Relaxed structures: MgAgGaTe3

In MgAgGaTe3, every Ga atom was replaced by Al, Sc or In. Each began in the structure of MgAgGaTe3, and the atoms and the lattice relaxed within its symmetry.

MgAgGaTe3 (Cm), relaxed in optPBE-vdW (VASP):
{"group": "Cm", "cell": {"a": 14.982, "b": 4.511, "c": 6.491, "beta": 115.44}, "sites": [["Ag", "2a", 0.0005, 0, 0.0028], ["Ga", "2a", 0.1611, 0.5, 0.6828], ["Mg", "2a", 0.3294, 0, 0.3326], ["Te", "2a", 0.1638, 0, 0.4384], ["Te", "2a", 0.3256, 0.5, 0.0733], ["Te", "2a", 0.4993, 0, 0.7455]]}

MgAgGaTe3 (Cm), relaxed in HSE03 (our DFT code):
{"group": "Cm", "cell": {"a": 14.87, "b": 4.444, "c": 6.456, "beta": 115.63}, "sites": [["Ag", "2a", 0.0006, 0, 0.0041], ["Ga", "2a", 0.161, 0.5, 0.6829], ["Mg", "2a", 0.3293, 0, 0.333], ["Te", "2a", 0.0005, 0.5, 0.7443], ["Te", "2a", 0.1638, 0, 0.4418], ["Te", "2a", 0.3246, 0.5, 0.0694]]}

MgAgGaTe3 (Cm), relaxed in vdW-DF (SIESTA):
{"group": "Cm", "cell": {"a": 15.209, "b": 4.583, "c": 6.585, "beta": 115.45}, "sites": [["Ag", "2a", 0.0001, 0, 0.0019], ["Ga", "2a", 0.1612, 0.5, 0.6825], ["Mg", "2a", 0.3297, 0, 0.3332], ["Te", "2a", 0.1645, 0, 0.4378], ["Te", "2a", 0.3256, 0.5, 0.076], ["Te", "2a", 0.4987, 0, 0.744]]}

MgAgAlTe3 (Cm), relaxed in HSE03 (our DFT code):
{"group": "Cm", "cell": {"a": 14.872, "b": 4.432, "c": 6.457, "beta": 115.69}, "sites": [["Ag", "2a", 0.0003, 0, 0.0041], ["Al", "2a", 0.1611, 0.5, 0.6824], ["Mg", "2a", 0.3295, 0, 0.3336], ["Te", "2a", 0.0011, 0.5, 0.743], ["Te", "2a", 0.1643, 0, 0.4443], ["Te", "2a", 0.3235, 0.5, 0.0681]]}

MgAgAlTe3 (Cm), relaxed in vdW-DF (SIESTA):
{"group": "Cm", "cell": {"a": 15.167, "b": 4.527, "c": 6.602, "beta": 115.74}, "sites": [["Ag", "2a", 0.0006, 0, 0.0038], ["Al", "2a", 0.1612, 0.5, 0.683], ["Mg", "2a", 0.3291, 0, 0.3329], ["Te", "2a", 0.0003, 0.5, 0.7396], ["Te", "2a", 0.1652, 0, 0.4451], ["Te", "2a", 0.3233, 0.5, 0.0711]]}

MgAgScTe3 (Cm), relaxed in r2SCAN (our DFT code):
{"group": "Cm", "cell": {"a": 15.072, "b": 4.63, "c": 6.471, "beta": 115.22}, "sites": [["Ag", "2a", 0.4948, 0.5, 0.993], ["Mg", "2a", 0.3332, 0, 0.3391], ["Sc", "2a", 0.1622, 0.5, 0.6747], ["Te", "2a", 0.1634, 0, 0.4244], ["Te", "2a", 0.3287, 0.5, 0.0902], ["Te", "2a", 0.4975, 0, 0.7541]]}

MgAgScTe3 (Cm), relaxed in HSE03 (our DFT code):
{"group": "Cm", "cell": {"a": 15.104, "b": 4.64, "c": 6.488, "beta": 115.25}, "sites": [["Ag", "2a", 0.4948, 0.5, 0.9927], ["Mg", "2a", 0.3331, 0, 0.3387], ["Sc", "2a", 0.1622, 0.5, 0.6752], ["Te", "2a", 0.1641, 0, 0.4264], ["Te", "2a", 0.3281, 0.5, 0.0902], ["Te", "2a", 0.4974, 0, 0.7522]]}

MgAgScTe3 (Cm), relaxed in vdW-DF (SIESTA):
{"group": "Cm", "cell": {"a": 15.334, "b": 4.71, "c": 6.614, "beta": 115.32}, "sites": [["Ag", "2a", 0.4949, 0.5, 0.9934], ["Mg", "2a", 0.3329, 0, 0.3389], ["Sc", "2a", 0.1623, 0.5, 0.6746], ["Te", "2a", 0.1651, 0, 0.4303], ["Te", "2a", 0.3264, 0.5, 0.0893], ["Te", "2a", 0.4982, 0, 0.749]]}

MgAgInTe3 (Cm), relaxed in optPBE-vdW (VASP):
{"group": "Cm", "cell": {"a": 15.32, "b": 4.649, "c": 6.558, "beta": 115.15}, "sites": [["Ag", "2a", 0.4964, 0.5, 0.9946], ["In", "2a", 0.1617, 0.5, 0.6813], ["Mg", "2a", 0.3326, 0, 0.3369], ["Te", "2a", 0.1637, 0, 0.4166], ["Te", "2a", 0.3321, 0.5, 0.0936], ["Te", "2a", 0.4934, 0, 0.7525]]}

MgAgInTe3 (Cm), relaxed in HSE03 (our DFT code):
{"group": "Cm", "cell": {"a": 15.195, "b": 4.588, "c": 6.516, "beta": 115.29}, "sites": [["Ag", "2a", 0.4967, 0.5, 0.996], ["In", "2a", 0.1615, 0.5, 0.6811], ["Mg", "2a", 0.3324, 0, 0.337], ["Te", "2a", 0.1638, 0, 0.4209], ["Te", "2a", 0.3308, 0.5, 0.0893], ["Te", "2a", 0.4947, 0, 0.7512]]}

MgAgInTe3 (Cm), relaxed in vdW-DF (SIESTA):
{"group": "Cm", "cell": {"a": 15.529, "b": 4.719, "c": 6.651, "beta": 115.19}, "sites": [["Ag", "2a", 0.4958, 0.5, 0.9933], ["In", "2a", 0.1617, 0.5, 0.6814], ["Mg", "2a", 0.3329, 0, 0.3373], ["Te", "2a", 0.1645, 0, 0.4176], ["Te", "2a", 0.3319, 0.5, 0.0953], ["Te", "2a", 0.4931, 0, 0.7506]]}

MgAgInTe3 (Cm), held on the lattice of MgAgGaTe3, relaxed in HSE03 (our DFT code):
{"group": "Cm", "cell": {"a": 14.87, "b": 4.444, "c": 6.455, "beta": 115.62}, "sites": [["Ag", "2a", 0.4975, 0.5, 0.0004], ["In", "2a", 0.1611, 0.5, 0.6808], ["Mg", "2a", 0.3321, 0, 0.3363], ["Te", "2a", 0.164, 0, 0.4184], ["Te", "2a", 0.3317, 0.5, 0.0893], ["Te", "2a", 0.4933, 0, 0.7503]]}

MgAgInTe3 (Cm), held on the lattice of MgAgGaTe3, relaxed in vdW-DF (SIESTA):
{"group": "Cm", "cell": {"a": 15.21, "b": 4.583, "c": 6.584, "beta": 115.45}, "sites": [["Ag", "2a", 0.4969, 0.5, 0.9975], ["In", "2a", 0.1616, 0.5, 0.6815], ["Mg", "2a", 0.3324, 0, 0.336], ["Te", "2a", 0.1646, 0, 0.416], ["Te", "2a", 0.3325, 0.5, 0.0954], ["Te", "2a", 0.4918, 0, 0.749]]}
